Relaxed structures: Pnma Ca2SiO4(010) on I-42d CuGaS2(101)

1 cell of Ca2SiO4(010) on 2 of CuGaS2(101), with [001] along [010]; the film is strained by +5.0% and +4.6% in the plane and −3.6% along its normal. The learned potential PET-MAD placed the film on the substrate, for up to three pairs of terminations. DFT then relaxed up to 6 Å on each side of the interface, with the rest of the substrate held and the rest of the film rigid, and the same atoms of each slab alone.

The interface (24 Ca, 20 Cu, 20 Ga, 48 O, 40 S and 12 Si atoms), relaxed in r2SCAN+rVV10:
164
Lattice="5.3055 0 0 0 11.7306 0 0 0 57.6" pbc="T T F"
S 3.659 1.563 7.29
S 1.006 7.428 7.29
Cu 5.232 0.267 7.844
Cu 2.58 6.132 7.844
Cu 5.001 2.854 8.496
Cu 2.348 8.719 8.496
S 4.074 4.95 8.796
S 1.421 10.816 8.796
Ga 2.738 0.956 9.247
Ga 0.085 6.821 9.247
S 1.361 2.685 9.952
S 4.013 8.55 9.952
Ga 2.645 4.486 10.542
Ga 5.298 10.351 10.542
S 3.971 0.38 11.126
S 1.318 6.245 11.126
Cu 0.001 2.138 11.704
Cu 2.654 8.004 11.704
S 3.982 3.899 12.303
S 1.329 9.764 12.303
Cu 0 5.665 12.894
Cu 2.653 11.53 12.894
S 1.326 1.565 13.484
S 3.979 7.43 13.484
Ga 2.653 3.332 14.077
Ga 0 9.197 14.077
S 1.324 5.098 14.669
S 3.977 10.964 14.669
Ga 0 0.999 15.26
Ga 2.653 6.865 15.26
S 3.979 2.767 15.854
S 1.326 8.632 15.854
Cu 0 4.532 16.443
Cu 2.653 10.397 16.443
S 1.329 0.433 17.035
S 3.982 6.298 17.035
Cu 2.653 2.199 17.626
Cu 0 8.065 17.626
S 1.326 3.964 18.216
S 3.979 9.83 18.216
Ga 2.653 5.732 18.809
Ga 0 11.597 18.809
S 3.977 1.633 19.401
S 1.324 7.498 19.401
Ga 0 3.399 19.992
Ga 2.653 9.264 19.992
S 3.979 5.166 20.586
S 1.326 11.032 20.586
Cu 2.653 1.066 21.175
Cu 0 6.931 21.175
S 1.329 2.832 21.767
S 3.982 8.698 21.767
Cu 2.653 4.599 22.358
Cu 0 10.464 22.358
S 3.979 0.499 22.947
S 1.326 6.364 22.947
Ga 0 2.266 23.541
Ga 2.653 8.131 23.541
S 3.977 4.032 24.133
S 1.324 9.898 24.133
Ga 0.007 5.797 24.749
Ga 2.645 11.671 24.692
S 1.351 1.728 25.291
S 3.952 7.546 25.34
Cu 2.677 3.488 25.932
Cu 0.023 9.27 25.913
S 4.008 11.075 26.417
S 1.353 5.249 26.523
Cu 5.237 1.167 26.992
Cu 2.687 6.998 27.19
S 4.066 2.974 27.685
S 1.227 8.701 27.78
Ga 2.565 10.514 28.078
Ga 0.078 4.743 28.358
S 1.504 0.721 28.607
S 3.94 6.369 28.996
Ga 2.788 2.456 29.466
Ga 5.069 8.22 29.572
S 3.745 10.058 29.9
S 1.404 4.084 30.111
Ca 0.134 0.334 30.834
O 3.784 1.926 30.999
O 0.04 8.267 31.393
O 1.636 1.279 32.47
Si 3.269 1.342 32.496
O 5.106 5.78 32.593
O 4.037 11.618 32.598
Ca 0.369 3.639 32.684
Si 0.38 7.296 32.688
Ca 3.279 9.282 32.718
O 1.965 7.45 32.927
O 4.005 2.267 33.629
O 4.766 7.995 33.891
Ca 3.263 6.014 33.974
Ca 0.431 0.195 34.141
O 1.622 4.186 34.479
O 2.042 10.179 34.465
O 2.079 0.701 35.745
O 4.599 4.96 35.742
O 1.617 6.495 35.744
Ca 3.133 2.836 35.793
Si 0.934 4.99 35.754
Ca 0.634 8.604 35.772
Si 2.759 10.907 35.76
O 4.396 10.941 35.751
O 1.631 4.257 37.058
O 2.099 10.123 37.059
Ca 0.537 0.244 37.38
Ca 3.19 6.109 37.378
O 4.284 2.099 37.702
O 4.749 7.964 37.701
O 1.931 1.361 39.004
Si 3.574 1.362 39.005
Ca 0.525 3.551 39.004
O 4.79 5.697 39.004
Si 0.152 7.227 39.005
O 1.795 7.222 39.002
Ca 3.199 9.414 39.004
O 4.242 11.563 39.005
O 4.282 2.096 40.312
O 4.751 7.962 40.311
Ca 0.538 0.246 40.63
Ca 3.19 6.11 40.63
O 1.63 4.258 40.947
O 2.101 10.124 40.95
O 2.138 0.658 42.255
Ca 3.183 2.804 42.256
Si 0.922 4.992 42.254
O 4.585 4.992 42.254
O 1.588 6.522 42.254
Ca 0.547 8.671 42.256
Si 2.807 10.861 42.255
O 4.449 10.865 42.256
O 1.631 4.257 43.559
O 2.099 10.123 43.559
Ca 0.537 0.244 43.88
Ca 3.19 6.109 43.878
O 4.284 2.099 44.202
O 4.749 7.964 44.201
O 1.94 1.428 45.548
Si 3.579 1.377 45.515
Ca 0.49 3.519 45.45
O 4.741 5.637 45.482
O 1.748 7.124 45.516
Si 0.115 7.163 45.482
Ca 3.279 9.499 45.508
O 4.262 11.606 45.51
O 4.251 2.17 46.815
O 4.686 7.859 46.78
Ca 3.133 6.122 47.087
O 2 10.156 47.249
Ca 0.534 0.232 47.294
O 1.48 4.244 47.471
O 4.482 10.563 48.359
Ca 0.617 8.8 48.486
Ca 2.869 2.621 48.556
Si 2.883 10.611 48.632
O 2.358 0.459 48.819
Si 0.859 5.012 48.787
O 1.522 6.542 48.787
O 4.529 5.111 48.915
O 2.437 9.461 49.697
O 1.659 4.315 50.046
Ca 3.014 6.023 50.303

The strained slab of Pnma Ca2SiO4(010) alone (24 Ca, 48 O and 12 Si atoms), relaxed in r2SCAN+rVV10:
84
Lattice="5.3055 0 0 0 11.7306 0 0 0 33.6" pbc="T T F"
Ca 0.385 0.425 7.097
O 4.314 2.091 7.392
O 5.056 8.567 7.723
O 1.889 1.274 8.515
Si 3.526 1.364 8.645
O 5.014 5.882 8.642
O 4.203 11.569 8.602
Si 0.226 7.46 8.81
Ca 0.222 3.744 8.904
Ca 3.28 9.282 8.933
O 1.829 7.529 9.072
O 4.147 2.107 9.972
Ca 3.185 6.125 10.136
O 4.655 7.933 10.192
Ca 0.496 0.227 10.33
O 1.615 4.201 10.622
O 2.053 10.236 10.644
O 2.092 0.726 11.947
O 4.602 4.939 11.885
Si 0.937 4.992 11.92
O 1.616 6.496 11.926
Ca 0.632 8.603 11.929
Si 2.778 10.932 11.947
O 4.414 10.971 11.911
Ca 3.153 2.844 11.988
O 1.641 4.267 13.23
O 2.109 10.132 13.231
Ca 0.547 0.254 13.552
Ca 3.2 6.119 13.55
O 4.294 2.108 13.874
O 4.759 7.974 13.873
O 1.942 1.37 15.176
Si 3.584 1.371 15.177
Ca 0.535 3.561 15.176
O 4.8 5.707 15.175
Si 0.162 7.236 15.177
O 1.805 7.231 15.174
Ca 3.209 9.424 15.176
O 4.252 11.573 15.177
O 4.292 2.105 16.484
O 4.761 7.971 16.483
Ca 0.548 0.256 16.802
Ca 3.2 6.12 16.802
O 1.64 4.267 17.119
O 2.111 10.133 17.122
O 2.148 0.668 18.427
Ca 3.193 2.814 18.428
Si 0.932 5.002 18.426
O 4.595 5.002 18.426
O 1.598 6.532 18.426
Ca 0.557 8.681 18.428
Si 2.817 10.87 18.427
O 4.46 10.874 18.428
O 1.641 4.267 19.731
O 2.109 10.132 19.731
Ca 0.547 0.254 20.052
Ca 3.2 6.119 20.05
O 4.294 2.108 20.374
O 4.759 7.974 20.373
Ca 0.5 3.528 21.622
O 1.95 1.437 21.72
Si 3.589 1.387 21.687
O 4.751 5.646 21.654
O 1.758 7.133 21.688
Si 0.125 7.173 21.654
Ca 3.289 9.509 21.68
O 4.272 11.615 21.682
O 4.261 2.179 22.987
O 4.696 7.868 22.952
Ca 3.143 6.131 23.259
O 2.01 10.165 23.421
Ca 0.545 0.242 23.466
O 1.49 4.253 23.643
O 4.492 10.572 24.531
Ca 2.879 2.63 24.728
Ca 0.627 8.809 24.658
Si 2.893 10.621 24.804
O 2.368 0.468 24.991
Si 0.869 5.021 24.959
O 1.532 6.551 24.959
O 4.539 5.12 25.087
O 2.447 9.471 25.869
O 1.669 4.324 26.218
Ca 3.024 6.032 26.475

The interface (24 Ca, 20 Cu, 20 Ga, 48 O, 40 S and 12 Si atoms), relaxed in r2SCAN+rVV10:
164
Lattice="5.3055 0 0 0 11.7306 0 0 0 57.6" pbc="T T F"
S 3.98 5.031 7.174
S 1.327 10.896 7.174
S 1.266 2.735 8.161
S 3.919 8.601 8.161
Ga 2.272 0.771 8.299
Ga 4.925 6.636 8.299
Ga 2.645 4.394 8.853
Ga 5.298 10.259 8.853
S 4.054 0.371 9.582
S 1.401 6.236 9.582
Cu 0.099 2.175 10.042
Cu 2.752 8.04 10.042
S 3.967 3.873 10.684
S 1.314 9.738 10.684
Cu 5.272 5.646 11.265
Cu 2.62 11.511 11.265
S 1.327 1.569 11.877
S 3.98 7.435 11.877
Ga 2.653 3.332 12.466
Ga 0 9.197 12.466
S 1.324 5.098 13.057
S 3.977 10.964 13.057
Ga 0 0.999 13.649
Ga 2.653 6.865 13.649
S 3.979 2.767 14.242
S 1.326 8.632 14.242
Cu 0 4.532 14.832
Cu 2.653 10.397 14.832
S 1.329 0.433 15.423
S 3.982 6.298 15.423
Cu 2.653 2.199 16.015
Cu 0 8.065 16.015
S 1.326 3.964 16.604
S 3.979 9.83 16.604
Ga 2.653 5.732 17.198
Ga 0 11.597 17.198
S 3.977 1.633 17.789
S 1.324 7.498 17.789
Ga 0 3.399 18.381
Ga 2.653 9.264 18.381
S 3.979 5.166 18.974
S 1.326 11.032 18.974
Cu 2.653 1.066 19.564
Cu 0 6.931 19.564
S 1.329 2.832 20.155
S 3.982 8.698 20.155
Cu 2.653 4.599 20.747
Cu 0 10.464 20.747
S 3.979 0.499 21.336
S 1.326 6.364 21.336
Ga 0 2.266 21.93
Ga 2.653 8.131 21.93
S 3.977 4.032 22.521
S 1.324 9.898 22.521
Ga 0 5.798 23.113
Ga 2.653 11.664 23.113
S 1.326 1.701 23.706
S 3.979 7.566 23.706
Cu 2.653 3.466 24.295
Cu 0 9.331 24.295
S 1.341 5.24 24.871
S 4.007 11.113 24.874
Cu 2.669 6.991 25.484
Cu 0.035 1.13 25.551
S 4.006 2.921 26.045
S 1.324 8.753 26.041
Ga 2.663 10.484 26.611
Ga 0.035 4.67 26.661
S 4.001 6.438 27.239
S 1.474 0.613 27.261
Ga 2.772 2.454 27.91
Ga 0.097 8.151 27.894
Cu 4.894 0.316 28.32
S 4.027 9.97 28.383
S 1.319 4.109 28.453
Cu 2.356 6.105 28.681
Cu 2.567 9.097 29.719
S 3.928 1.766 29.761
S 1.044 7.519 29.789
Cu 0.207 3.097 30.397
Ca 0.737 11.701 30.958
O 2.197 10.039 31.431
O 1.442 3.815 31.587
O 4.576 10.881 32.547
O 2.213 0.597 32.585
O 1.452 6.345 32.721
Si 2.942 10.838 32.674
Ca 3.191 2.831 32.816
Si 0.92 4.797 32.813
Ca 0.853 8.485 32.824
O 4.622 4.646 32.964
O 2.277 10.087 33.976
O 1.792 4.178 34.099
Ca 3.287 6.053 34.116
Ca 0.631 0.216 34.27
O 4.373 1.96 34.593
O 4.834 7.953 34.588
O 2.024 1.232 35.879
Si 3.661 1.25 35.901
Ca 0.54 3.527 35.904
O 4.854 5.655 35.875
Si 0.22 7.168 35.881
O 1.86 7.205 35.863
Ca 3.3 9.326 35.945
O 4.343 11.458 35.9
O 4.349 2.032 37.187
O 4.816 7.898 37.186
Ca 0.605 0.18 37.508
Ca 3.257 6.046 37.506
O 1.698 4.191 37.828
O 2.163 10.056 37.829
O 2.206 0.592 39.133
Ca 3.248 2.741 39.132
Si 0.99 4.928 39.133
O 4.652 4.934 39.13
O 1.657 6.458 39.131
Ca 0.617 8.604 39.132
Si 2.873 10.793 39.133
O 4.516 10.794 39.132
O 1.696 4.193 40.439
O 2.165 10.059 40.44
Ca 0.604 0.178 40.758
Ca 3.257 6.045 40.758
O 4.346 2.031 41.078
O 4.818 7.897 41.075
O 1.998 1.29 42.384
Si 3.64 1.294 42.383
Ca 0.595 3.484 42.383
O 4.859 5.633 42.382
Si 0.22 7.163 42.381
O 1.863 7.163 42.382
Ca 3.264 9.351 42.384
O 4.31 11.497 42.383
O 4.349 2.032 43.687
O 4.816 7.898 43.687
Ca 0.605 0.18 44.008
Ca 3.257 6.046 44.006
O 1.698 4.191 44.329
O 2.163 10.056 44.33
O 2.185 0.549 45.638
Ca 3.168 2.656 45.636
Si 1.027 4.992 45.61
O 4.699 5.031 45.644
O 1.706 6.518 45.61
Ca 0.651 8.636 45.578
Si 2.869 10.778 45.643
O 4.508 10.727 45.675
O 1.761 4.296 46.908
O 2.196 9.985 46.943
Ca 3.314 6.033 47.215
Ca 0.607 0.192 47.422
O 4.448 1.999 47.377
O 4.967 7.911 47.599
O 1.965 1.592 48.487
Ca 0.525 3.356 48.614
Ca 3.578 9.534 48.684
Si 3.564 1.543 48.76
O 4.926 5.613 48.915
Si 0.283 7.143 48.915
O 4.089 11.696 48.946
O 1.918 7.044 49.043
O 4.011 2.694 49.825
O 4.788 7.84 50.174
Ca 3.433 6.132 50.431
